Relaxed structures from a DFT study of a Si dangling bond (backed by two Si and one O) near the interface of SiO2 on Si(001) under 1.5% biaxial tension

They can include metastable forms and reference structures, such as a clean host or a free molecule. Learned potentials proposed many of the starting structures, and made any amorphous part.

A reaction's end (H7O69Si133, net moment 1 μB), relaxed in r2SCAN:
209
Lattice="11.0519 0 0 0 11.0519 0 0.5807 0.1501 29.684" pbc="T T T"
O 2.844 8.302 0.156
O 8.424 2.729 0.261
Si 1.685 7.2 0.609
Si 3.981 9.422 0.627
Si 4.486 4.155 0.689
Si 7.622 7.507 0.748
Si 9.339 9.27 0.736
Si 1.442 1.292 0.75
Si 7.334 1.59 0.766
Si 9.548 3.817 0.803
Si 2.901 5.515 1.863
Si 5.693 8.325 1.902
Si 8.462 5.596 1.952
Si 0.114 8.326 1.971
Si 2.9 11.025 2.013
Si 0.083 2.663 2.094
Si 5.783 2.805 2.081
Si 8.428 11.015 2.06
Si 4.32 6.881 3.249
Si 4.308 1.392 3.322
Si 1.527 4.145 3.28
Si 9.803 1.303 3.446
Si 7.104 4.234 3.389
Si 9.873 6.883 3.351
Si 1.49 9.681 3.36
Si 6.963 9.709 3.366
Si 2.907 2.775 4.65
Si 2.92 8.263 4.624
Si 8.415 8.288 4.645
Si 5.641 0.031 4.729
Si 8.447 2.779 4.709
Si 0.183 5.505 4.692
Si 5.658 5.554 4.694
Si 0.149 11.022 4.762
Si 1.533 1.394 6.033
Si 7.045 1.411 6.049
Si 9.845 4.134 6.045
Si 4.283 4.153 6.02
Si 1.56 6.898 6.019
Si 7.05 6.927 6.032
Si 9.787 9.643 6.047
Si 4.259 9.661 6.019
Si 0.157 2.755 7.399
Si 5.663 2.785 7.377
Si 2.918 5.526 7.389
Si 8.439 5.522 7.357
Si 0.146 8.266 7.357
Si 5.659 8.306 7.376
Si 2.894 11.05 7.368
Si 8.424 11.059 7.384
Si 4.276 1.394 8.695
Si 9.81 1.378 8.746
Si 1.54 4.135 8.732
Si 7.059 4.155 8.721
Si 4.296 6.918 8.741
Si 9.825 6.888 8.705
Si 1.506 9.665 8.709
Si 7.028 9.692 8.729
Si 8.424 8.272 10.022
Si 2.929 2.76 10.073
Si 8.422 2.773 10.088
Si 5.692 5.533 10.075
Si 11.199 5.506 10.057
Si 2.891 8.307 10.072
Si 11.195 11.034 10.077
Si 5.635 11.094 10.055
Si 1.551 1.366 11.405
Si 6.989 1.418 11.425
Si 4.32 4.147 11.423
Si 9.826 4.15 11.431
Si 1.528 6.877 11.399
Si 7.074 6.914 11.42
Si 9.781 9.633 11.378
Si 4.257 9.731 11.409
Si 11.232 2.745 12.722
Si 11.137 8.209 12.708
Si 5.664 8.342 12.682
Si 8.347 11.007 12.668
Si 2.955 5.531 12.752
Si 8.453 5.534 12.8
Si 2.898 11.083 12.832
Si 5.658 2.814 12.858
Si 9.752 1.33 13.911
Si 1.457 9.572 14.002
Si 1.589 4.118 14.074
Si 4.339 6.993 14.054
Si 6.995 9.671 14.094
Si 4.275 1.438 14.245
Si 7.08 4.216 14.209
Si 9.819 6.891 14.194
Si 11.042 10.914 15.226
Si 8.526 2.709 15.37
Si 11.277 5.456 15.44
Si 2.859 8.282 15.378
Si 5.831 5.838 15.492
Si 8.384 8.324 15.47
Si 5.681 11.067 15.514
Si 3.091 3.031 15.601
O 1.06 0.897 15.923
Si 10.28 3.682 16.621
Si 7.397 1.165 16.746
Si 4.265 4.707 16.708
Si 1.815 6.643 16.738
Si 4.092 9.758 16.706
Si 9.527 9.909 16.726
Si 0.839 2.03 17.06
O 2.353 2.635 17.068
Si 7.01 7.24 17.053
O 3.048 5.684 17.268
O 8.475 11.073 17.258
H 3.191 10.685 17.45
O 6.867 2.053 18.014
O 5.088 4.057 17.96
H 9.875 4.057 17.992
O 1.044 7.291 18.024
O 10.132 9.115 18.034
Si 5.484 8.659 18.184
O 11.396 1.224 18.373
Si 6.412 3.465 18.67
O 7.643 4.537 18.672
O 9.663 6.55 18.732
Si 10.737 7.781 18.748
Si 8.085 6.107 18.903
O 6.094 9.947 19.029
O 4.882 7.633 19.328
Si 11.129 1.208 19.963
O 5.962 3.149 20.176
O 11.152 8.235 20.246
O 9.531 1.147 20.303
O 0.749 2.558 20.522
O 7.813 6.39 20.493
Si 5.795 10.521 20.523
O 4.845 0.774 20.588
O 0.72 10.88 20.55
O 3.363 2.905 20.775
Si 4.672 7.775 20.934
Si 4.847 2.34 21.018
O 1.745 4.963 21.121
O 7.216 10.973 21.126
Si 11.103 9.546 21.197
Si 1.903 3.34 21.338
O 3.146 7.332 21.26
O 5.038 9.317 21.328
Si 8.761 0.23 21.413
O 9.541 9.866 21.502
O 5.631 6.791 21.78
Si 2.426 6.109 22.049
Si 7.124 6.199 21.953
O 7.091 4.639 22.424
O 5.327 2.573 22.55
O 0.819 9.222 22.575
O 8.852 1.01 22.815
O 1.667 2.882 22.866
O 3.569 5.309 22.873
O 1.37 6.714 23.11
O 7.862 7.072 23.104
Si 6.32 3.56 23.374
H 2.143 3.311 23.584
Si 0.701 8.065 23.697
O 10.214 7.757 24.01
O 7.32 2.607 24.218
Si 8.208 1.249 24.267
O 5.445 4.424 24.429
Si 4.027 5.186 24.407
Si 8.736 7.331 24.444
O 7.32 10.981 24.671
O 1.422 8.552 25.046
O 2.864 4.259 25.071
O 4.154 6.655 25.058
O 9.455 1.504 25.268
O 8.803 5.926 25.264
O 8.14 8.543 25.365
H 2.895 10.592 25.384
O 5.609 8.895 25.451
Si 7.023 9.698 25.64
O 0.798 2.756 25.846
Si 4.678 7.743 26.144
Si 2.235 9.487 26.088
Si 10.355 2.306 26.341
Si 2.052 3.66 26.335
O 9.568 3.7 26.678
Si 9.095 5.262 26.713
O 3.383 8.517 26.754
O 7 10.356 27.133
O 3.098 2.746 27.172
O 5.347 4.173 27.16
O 1.544 4.929 27.183
O 5.518 6.87 27.244
O 1.197 10.125 27.166
O 5.362 1.448 27.444
O 10.275 6.167 27.408
O 10.602 1.224 27.54
O 7.706 5.343 27.537
Si 4.604 2.849 27.764
Si 6.121 5.463 27.807
Si 6.198 0.25 28.182
Si 11.582 5.635 28.224
Si 11.336 10.976 28.202
O 10.255 9.966 28.883
O 1.384 6.78 29.001
H 7.911 7.4 29
O 5.17 10.341 28.992
O 7.267 0.981 29.151
O 10.973 4.515 29.211
O 1.224 0.447 29.406
O 4.542 3.1 29.364
O 5.879 5.383 29.414
H 2.258 3.818 29.539
H 2.455 4.538 29.544

A reaction's end (H7O69Si133, net moment 1 μB), relaxed in r2SCAN:
209
Lattice="11.0519 0 0 0 11.0519 0 0.5807 0.1501 29.684" pbc="T T T"
O 2.84 8.342 0.147
O 8.434 2.752 0.254
H 1.817 4.457 0.44
Si 4.508 4.125 0.629
Si 1.658 7.255 0.559
Si 3.974 9.465 0.612
Si 1.325 1.292 0.706
Si 9.3 9.252 0.717
Si 7.351 1.605 0.762
Si 9.546 3.839 0.833
Si 7.591 7.505 0.752
Si 2.593 5.238 1.498
Si 5.675 8.35 1.891
Si 2.871 0.03 1.967
Si 8.44 5.609 1.962
Si 0.093 8.347 1.955
Si 8.42 11.012 2.05
Si 11.084 2.646 2.137
Si 5.783 2.812 2.072
Si 4.294 1.406 3.304
Si 1.48 4.119 3.295
Si 4.353 6.942 3.274
Si 9.864 6.896 3.343
Si 1.474 9.717 3.326
Si 7.091 4.239 3.389
Si 6.952 9.721 3.36
Si 9.766 1.283 3.463
Si 2.899 2.784 4.646
Si 2.892 8.285 4.599
Si 8.404 8.297 4.638
Si 5.622 0.04 4.715
Si 8.427 2.78 4.713
Si 0.168 5.518 4.688
Si 5.644 5.559 4.691
Si 0.136 11.023 4.765
Si 1.523 1.401 6.029
Si 7.023 1.416 6.047
Si 9.833 4.14 6.04
Si 4.268 4.163 6.018
Si 1.545 6.914 6.007
Si 7.043 6.936 6.028
Si 9.775 9.646 6.048
Si 4.245 9.671 6.009
Si 0.145 2.761 7.394
Si 5.647 2.793 7.375
Si 2.903 5.54 7.38
Si 8.429 5.527 7.355
Si 5.644 8.311 7.366
Si 11.185 8.271 7.357
Si 2.881 11.057 7.365
Si 8.409 11.065 7.38
Si 4.265 1.4 8.694
Si 9.798 1.383 8.741
Si 1.528 4.144 8.726
Si 7.048 4.16 8.718
Si 4.284 6.925 8.736
Si 9.814 6.891 8.705
Si 1.495 9.671 8.706
Si 7.015 9.696 8.724
Si 8.412 8.276 10.019
Si 2.916 2.768 10.07
Si 8.412 2.777 10.085
Si 5.68 5.538 10.071
Si 11.188 5.51 10.056
Si 2.881 8.312 10.068
Si 11.183 11.039 10.073
Si 5.625 11.098 10.052
Si 1.54 1.372 11.401
Si 6.98 1.421 11.423
Si 4.31 4.152 11.42
Si 9.816 4.152 11.43
Si 1.52 6.881 11.397
Si 7.063 6.917 11.418
Si 9.771 9.636 11.376
Si 4.247 9.734 11.407
Si 11.222 2.748 12.722
Si 11.129 8.212 12.706
Si 5.654 8.345 12.681
Si 8.339 11.01 12.667
Si 2.946 5.535 12.75
Si 8.443 5.536 12.798
Si 2.888 11.087 12.828
Si 5.649 2.816 12.854
Si 9.744 1.331 13.912
Si 1.449 9.575 14.001
Si 1.58 4.12 14.072
Si 4.331 6.995 14.053
Si 6.987 9.672 14.094
Si 4.268 1.439 14.243
Si 7.072 4.216 14.207
Si 9.812 6.891 14.191
Si 11.035 10.915 15.227
Si 8.518 2.71 15.372
Si 11.269 5.457 15.44
Si 2.851 8.285 15.377
Si 5.824 5.838 15.489
Si 8.379 8.324 15.469
Si 5.672 11.067 15.512
Si 3.083 3.033 15.596
O 1.053 0.896 15.925
Si 10.274 3.681 16.622
Si 7.388 1.163 16.746
Si 4.257 4.708 16.705
Si 1.808 6.644 16.738
Si 4.088 9.755 16.708
Si 9.521 9.908 16.728
Si 0.835 2.03 17.062
O 2.349 2.636 17.065
Si 7.009 7.233 17.05
O 3.041 5.686 17.266
O 8.468 11.072 17.257
H 3.189 10.681 17.457
O 6.855 2.046 18.017
O 5.079 4.054 17.955
H 9.872 4.057 17.993
O 1.038 7.291 18.025
O 10.124 9.114 18.036
Si 5.487 8.652 18.178
O 11.402 1.224 18.379
Si 6.402 3.461 18.668
O 7.638 4.529 18.662
O 9.658 6.548 18.734
Si 10.732 7.78 18.751
Si 8.082 6.097 18.904
O 6.105 9.937 19.021
O 4.892 7.624 19.324
Si 11.136 1.202 19.969
O 5.951 3.155 20.175
O 11.148 8.232 20.25
O 9.538 1.141 20.304
O 0.759 2.549 20.534
O 7.814 6.36 20.497
Si 5.804 10.515 20.513
O 4.852 0.768 20.566
O 0.725 10.873 20.554
O 3.366 2.892 20.81
Si 4.681 7.77 20.931
Si 4.855 2.326 21.022
O 1.749 4.961 21.122
O 7.223 10.968 21.12
Si 11.107 9.542 21.206
O 3.154 7.33 21.251
O 5.047 9.313 21.32
Si 8.765 0.229 21.416
Si 1.903 3.339 21.356
O 9.547 9.866 21.516
O 5.638 6.787 21.78
Si 2.437 6.108 22.044
Si 7.124 6.178 21.959
O 7.079 4.622 22.442
O 5.361 2.524 22.549
O 0.827 9.217 22.582
O 8.85 1.017 22.812
O 1.65 2.902 22.887
O 3.583 5.304 22.858
O 1.397 6.716 23.118
O 7.872 7.047 23.106
Si 6.322 3.528 23.387
H 2.087 3.37 23.606
Si 0.714 8.06 23.706
O 10.228 7.732 24.001
O 7.333 2.595 24.244
Si 8.237 1.244 24.279
O 5.412 4.37 24.43
Si 4.027 5.191 24.397
Si 8.755 7.296 24.441
O 7.372 10.966 24.695
O 4.209 6.663 25.027
O 2.813 4.343 25.076
O 1.415 8.552 25.064
O 8.831 5.882 25.25
O 9.507 1.496 25.255
O 8.16 8.502 25.37
H 2.881 10.59 25.433
O 5.634 8.908 25.459
Si 7.066 9.676 25.653
O 0.832 2.767 25.902
Si 4.712 7.74 26.134
Si 2.238 9.466 26.122
Si 10.388 2.281 26.358
Si 2.112 3.651 26.361
O 9.571 3.655 26.702
Si 9.145 5.231 26.702
O 3.404 8.49 26.749
O 3.238 2.708 27.039
O 5.464 4.168 27.117
O 5.561 6.866 27.226
O 1.218 10.081 27.234
O 7.066 10.307 27.158
O 10.375 6.1 27.337
O 5.477 1.428 27.368
O 1.682 4.845 27.353
O 10.625 1.181 27.544
O 7.779 5.38 27.558
Si 4.719 2.83 27.68
Si 6.186 5.47 27.793
Si 6.257 0.236 28.167
Si 0.593 5.636 28.247
Si 11.29 10.907 28.233
O 10.164 9.891 28.832
O 1.355 6.897 28.929
H 7.884 7.402 29.004
O 5.188 10.367 28.978
O 7.304 0.977 29.15
O 4.635 3.066 29.28
O 11.018 4.578 29.29
H 2.482 2.352 29.395
O 5.908 5.382 29.396
O 1.051 0.318 29.549

A reaction's end (H7O69Si133, net moment 1 μB), relaxed in r2SCAN:
209
Lattice="11.0519 0 0 0 11.0519 0 0.5807 0.1501 29.684" pbc="T T T"
O 2.878 8.315 0.165
O 8.467 2.757 0.259
Si 4.406 4.175 0.629
Si 1.702 7.227 0.598
Si 9.334 9.268 0.745
Si 4.014 9.425 0.652
Si 1.443 1.233 0.798
Si 7.369 1.614 0.753
Si 9.575 3.844 0.849
Si 7.626 7.502 0.767
Si 2.866 5.516 1.849
Si 5.703 8.315 1.923
Si 5.738 2.808 2.009
Si 8.448 5.593 1.984
Si 0.113 8.322 1.971
Si 2.908 10.989 2.049
Si 0.097 2.645 2.11
Si 8.43 11.027 2.065
Si 4.306 6.867 3.246
Si 4.311 1.392 3.313
Si 1.522 4.141 3.288
Si 7.06 4.216 3.367
Si 9.873 6.882 3.361
Si 1.484 9.659 3.381
Si 6.968 9.713 3.374
Si 9.802 1.299 3.46
Si 2.91 2.772 4.649
Si 2.911 8.243 4.636
Si 5.638 0.031 4.73
Si 8.422 2.772 4.699
Si 0.177 5.499 4.7
Si 5.641 5.542 4.693
Si 8.418 8.29 4.652
Si 0.145 11.014 4.773
Si 1.532 1.39 6.033
Si 4.276 4.146 6.03
Si 9.826 4.127 6.038
Si 1.554 6.884 6.034
Si 7.042 6.921 6.025
Si 4.254 9.655 6.016
Si 7.038 1.405 6.055
Si 9.785 9.639 6.06
Si 0.146 2.75 7.393
Si 5.658 2.779 7.384
Si 2.912 5.516 7.401
Si 8.43 5.518 7.356
Si 5.654 8.3 7.373
Si 11.194 8.259 7.367
Si 2.89 11.044 7.369
Si 8.419 11.055 7.391
Si 4.271 1.387 8.699
Si 9.807 1.374 8.749
Si 1.529 4.125 8.735
Si 7.054 4.152 8.725
Si 4.292 6.914 8.743
Si 9.817 6.881 8.709
Si 1.503 9.661 8.713
Si 7.022 9.685 8.731
Si 8.418 8.267 10.026
Si 2.921 2.753 10.076
Si 8.419 2.77 10.09
Si 5.687 5.529 10.078
Si 11.192 5.5 10.06
Si 2.889 8.303 10.075
Si 11.191 11.03 10.08
Si 5.631 11.088 10.058
Si 1.546 1.361 11.411
Si 6.985 1.414 11.426
Si 4.314 4.143 11.424
Si 9.821 4.145 11.436
Si 1.525 6.872 11.399
Si 7.069 6.91 11.425
Si 9.777 9.628 11.38
Si 4.253 9.727 11.414
Si 11.228 2.742 12.728
Si 11.136 8.205 12.709
Si 5.66 8.339 12.687
Si 8.344 11.004 12.67
Si 2.951 5.528 12.754
Si 8.449 5.531 12.804
Si 2.895 11.079 12.836
Si 5.654 2.81 12.858
Si 9.747 1.326 13.914
Si 1.454 9.567 14.005
Si 1.585 4.116 14.078
Si 4.334 6.99 14.058
Si 6.993 9.668 14.098
Si 4.273 1.436 14.247
Si 7.076 4.212 14.212
Si 9.819 6.887 14.195
Si 11.041 10.912 15.227
Si 8.523 2.707 15.374
Si 11.276 5.455 15.446
Si 2.855 8.279 15.384
Si 5.829 5.836 15.494
Si 8.388 8.323 15.471
Si 5.679 11.066 15.516
Si 3.089 3.03 15.603
O 1.061 0.898 15.915
Si 10.279 3.679 16.624
Si 4.262 4.707 16.71
Si 1.812 6.641 16.748
Si 4.092 9.756 16.707
Si 9.528 9.908 16.729
Si 7.395 1.163 16.75
Si 0.838 2.026 17.057
O 2.353 2.631 17.07
Si 7.018 7.235 17.053
O 3.045 5.683 17.275
O 8.475 11.071 17.26
H 3.194 10.681 17.458
O 6.866 2.05 18.021
O 5.088 4.054 17.958
H 9.877 4.053 17.996
O 1.042 7.288 18.037
O 10.131 9.114 18.038
Si 5.498 8.661 18.174
O 11.394 1.209 18.365
Si 6.413 3.466 18.67
O 7.647 4.535 18.667
O 9.66 6.553 18.752
Si 10.735 7.784 18.759
Si 8.084 6.104 18.914
O 6.112 9.952 19.014
O 4.91 7.634 19.324
Si 11.129 1.215 19.955
O 5.962 3.164 20.178
O 9.532 1.162 20.297
O 11.147 8.248 20.256
O 4.84 0.786 20.542
O 0.753 2.571 20.493
O 7.806 6.365 20.508
Si 5.798 10.538 20.499
O 0.716 10.893 20.56
O 3.361 2.917 20.767
Si 4.681 7.796 20.925
Si 4.843 2.343 21.002
O 1.745 4.986 21.081
O 7.211 10.999 21.114
O 3.149 7.36 21.227
Si 11.095 9.561 21.207
Si 1.898 3.363 21.313
O 5.037 9.341 21.309
Si 8.756 0.252 21.408
O 9.533 9.886 21.506
O 5.637 6.828 21.793
Si 2.429 6.132 22.007
Si 7.113 6.196 21.97
O 5.323 2.539 22.538
O 7.042 4.642 22.453
O 0.804 9.238 22.589
O 8.841 1.04 22.807
O 1.646 2.924 22.843
O 3.583 5.333 22.817
O 1.381 6.728 23.08
O 7.872 7.051 23.122
Si 6.281 3.539 23.384
H 2.061 3.409 23.564
Si 0.708 8.064 23.696
O 10.228 7.735 24.019
O 7.294 2.603 24.234
Si 8.207 1.26 24.267
O 5.363 4.367 24.432
Si 3.996 5.215 24.363
Si 8.75 7.311 24.458
O 7.35 10.976 24.674
O 2.747 4.397 25.012
O 4.195 6.678 25.007
O 1.437 8.537 25.047
O 9.462 1.525 25.258
O 8.821 5.906 25.283
O 8.158 8.529 25.376
O 5.631 8.906 25.44
H 2.897 10.581 25.401
Si 7.048 9.695 25.642
O 0.799 2.786 25.849
Si 4.711 7.74 26.12
Si 2.252 9.463 26.098
Si 10.369 2.295 26.346
Si 2.074 3.681 26.299
O 9.581 3.678 26.732
Si 9.143 5.254 26.733
O 3.412 8.495 26.746
O 3.232 2.735 26.92
O 5.487 4.153 27.137
O 7.019 10.348 27.136
O 5.562 6.859 27.204
O 1.222 10.083 27.195
O 1.655 4.873 27.302
O 10.37 6.135 27.369
O 10.63 1.178 27.516
O 5.41 1.46 27.499
O 7.779 5.389 27.595
Si 4.643 2.874 27.692
Si 6.18 5.473 27.804
Si 6.248 0.248 28.201
Si 0.606 5.661 28.246
Si 11.348 10.935 28.219
H 1.015 2.692 28.502
H 1.703 2.79 28.771
O 1.445 6.856 28.95
O 10.243 9.939 28.88
H 7.911 7.407 29.019
O 5.224 10.355 29.034
O 7.353 0.971 29.134
O 4.34 3.229 29.252
O 11.043 4.654 29.339
O 5.866 5.394 29.4
O 1.21 0.383 29.458

A reaction's end (H7O69Si133, net moment 1 μB), relaxed in r2SCAN:
209
Lattice="11.0519 0 0 0 11.0519 0 0.5807 0.1501 29.684" pbc="T T T"
H 1.428 2.363 0.05
O 2.88 8.328 0.169
O 8.485 2.776 0.286
Si 1.253 0.965 0.491
Si 4.418 4.177 0.643
Si 1.71 7.239 0.616
Si 3.996 9.467 0.642
Si 7.629 7.595 0.735
Si 9.393 9.334 0.743
Si 7.379 1.636 0.763
Si 9.566 3.886 0.874
H 10.95 0.727 1.072
Si 2.886 5.547 1.862
Si 8.44 5.675 1.939
Si 5.701 8.378 1.92
Si 2.85 0.035 1.961
Si 5.76 2.842 2.024
Si 0.128 8.353 1.986
Si 8.45 0.014 2.078
Si 11.018 2.875 2.365
Si 4.322 6.916 3.245
Si 4.28 1.443 3.279
Si 1.547 4.252 3.365
Si 7.081 4.271 3.357
Si 9.864 6.927 3.36
Si 1.492 9.731 3.354
Si 6.97 9.761 3.377
Si 9.769 1.332 3.534
Si 2.92 8.312 4.62
Si 5.617 0.085 4.709
Si 2.914 2.818 4.664
Si 8.407 2.835 4.733
Si 0.171 5.588 4.744
Si 5.655 5.586 4.69
Si 8.415 8.335 4.657
Si 0.154 11.047 4.789
Si 1.533 1.434 6.043
Si 4.284 4.195 6.033
Si 1.555 6.976 6.048
Si 7.046 6.963 6.03
Si 4.258 9.706 6.016
Si 7.008 1.458 6.06
Si 9.831 4.182 6.056
Si 9.783 9.68 6.069
Si 8.407 0.051 7.383
Si 0.146 2.793 7.4
Si 5.646 2.828 7.4
Si 2.911 5.573 7.392
Si 8.429 5.565 7.37
Si 5.654 8.343 7.372
Si 11.19 8.319 7.39
Si 2.891 11.087 7.376
Si 4.266 1.429 8.709
Si 9.801 1.414 8.747
Si 1.533 4.172 8.732
Si 7.054 4.192 8.733
Si 9.819 6.924 8.719
Si 4.293 6.956 8.743
Si 1.504 9.712 8.728
Si 7.022 9.725 8.73
Si 8.417 8.307 10.029
Si 5.629 0.071 10.058
Si 2.916 2.795 10.08
Si 8.417 2.805 10.094
Si 11.193 5.536 10.062
Si 5.684 5.567 10.081
Si 2.888 8.34 10.077
Si 11.185 11.074 10.086
Si 1.543 1.4 11.413
Si 6.984 1.444 11.427
Si 4.314 4.176 11.427
Si 9.823 4.177 11.436
Si 1.527 6.903 11.4
Si 7.069 6.944 11.425
Si 9.777 9.663 11.383
Si 4.254 9.759 11.414
Si 11.225 2.772 12.73
Si 11.136 8.232 12.706
Si 5.658 8.366 12.686
Si 8.339 11.031 12.671
Si 2.949 5.557 12.757
Si 8.448 5.559 12.8
Si 2.893 11.109 12.833
Si 5.651 2.835 12.858
Si 9.745 1.351 13.911
Si 1.458 9.591 14
Si 1.586 4.139 14.078
Si 4.337 7.014 14.057
Si 6.99 9.69 14.097
Si 4.272 1.456 14.249
Si 7.078 4.233 14.205
Si 9.82 6.911 14.19
Si 11.041 10.932 15.216
Si 8.521 2.728 15.371
Si 11.273 5.474 15.441
Si 2.859 8.303 15.382
Si 5.829 5.847 15.487
Si 8.387 8.34 15.463
Si 5.675 11.081 15.517
Si 3.086 3.046 15.605
O 1.065 0.925 15.891
Si 10.277 3.698 16.621
Si 7.394 1.177 16.74
Si 4.263 4.722 16.708
Si 1.815 6.657 16.732
Si 4.1 9.763 16.721
Si 9.528 9.926 16.719
Si 0.833 2.039 17.044
Si 7.026 7.233 17.042
O 2.347 2.645 17.071
O 3.048 5.703 17.265
O 8.476 11.088 17.25
H 3.205 10.684 17.481
O 6.86 2.059 18.01
O 5.085 4.071 17.96
H 9.878 4.065 17.995
O 1.041 7.303 18.016
O 10.123 9.121 18.024
Si 5.512 8.643 18.171
O 11.375 1.196 18.331
Si 6.406 3.469 18.669
O 7.64 4.537 18.675
O 9.66 6.548 18.722
Si 10.729 7.784 18.733
Si 8.086 6.103 18.913
O 6.147 9.917 19.017
O 4.935 7.606 19.318
Si 11.125 1.19 19.924
O 5.953 3.145 20.171
O 11.136 8.23 20.232
O 9.532 1.142 20.283
O 4.867 0.741 20.533
O 0.76 2.539 20.46
O 7.834 6.367 20.513
Si 5.826 10.497 20.502
O 0.72 10.869 20.52
O 3.369 2.822 20.785
O 1.83 4.931 20.948
Si 4.706 7.757 20.922
Si 4.864 2.292 21.002
O 7.227 10.973 21.127
O 3.169 7.332 21.213
Si 11.1 9.543 21.178
Si 1.91 3.324 21.273
O 5.07 9.299 21.312
Si 8.77 0.238 21.408
O 9.546 9.873 21.503
O 5.652 6.778 21.791
Si 2.423 6.079 21.925
Si 7.138 6.168 21.972
O 7.079 4.604 22.429
O 5.361 2.494 22.531
O 0.819 9.201 22.547
O 8.861 1.033 22.801
O 1.598 2.968 22.814
O 3.538 5.317 22.822
O 1.237 6.62 22.871
O 7.884 7.007 23.146
Si 6.31 3.512 23.367
H 2.039 3.431 23.533
Si 0.707 7.967 23.584
O 10.236 7.745 24.024
O 7.317 2.589 24.238
Si 8.233 1.248 24.265
O 5.382 4.356 24.391
Si 4.014 5.204 24.351
Si 8.769 7.294 24.476
O 7.378 10.961 24.67
O 1.618 8.287 24.86
O 2.797 4.38 25.047
O 4.253 6.667 24.978
O 9.488 1.512 25.252
O 8.876 5.902 25.321
H 2.85 10.482 25.292
O 8.163 8.51 25.388
O 5.64 8.917 25.459
Si 7.067 9.691 25.651
O 0.813 2.808 25.818
Si 2.225 9.323 25.941
Si 4.723 7.731 26.109
Si 10.404 2.283 26.335
Si 2.092 3.666 26.314
O 9.591 3.645 26.749
O 3.397 8.461 26.713
Si 9.149 5.219 26.768
O 0.966 9.844 26.832
O 3.194 2.7 26.994
O 5.427 4.159 27.143
O 7.052 10.361 27.14
O 5.567 6.858 27.205
O 1.667 4.845 27.326
O 10.724 1.152 27.471
O 5.427 1.467 27.494
O 10.354 6.074 27.477
O 7.758 5.345 27.588
Si 4.628 2.859 27.721
Si 6.161 5.462 27.8
Si 11.471 10.837 27.99
Si 6.267 0.26 28.199
Si 0.627 5.6 28.299
O 1.765 0.182 28.809
O 10.416 10.022 28.924
O 1.44 6.818 28.997
H 7.901 7.473 28.993
O 5.244 10.359 29.022
O 7.361 0.989 29.146
O 4.381 3.187 29.297
O 11.155 4.519 29.372
O 5.852 5.399 29.398
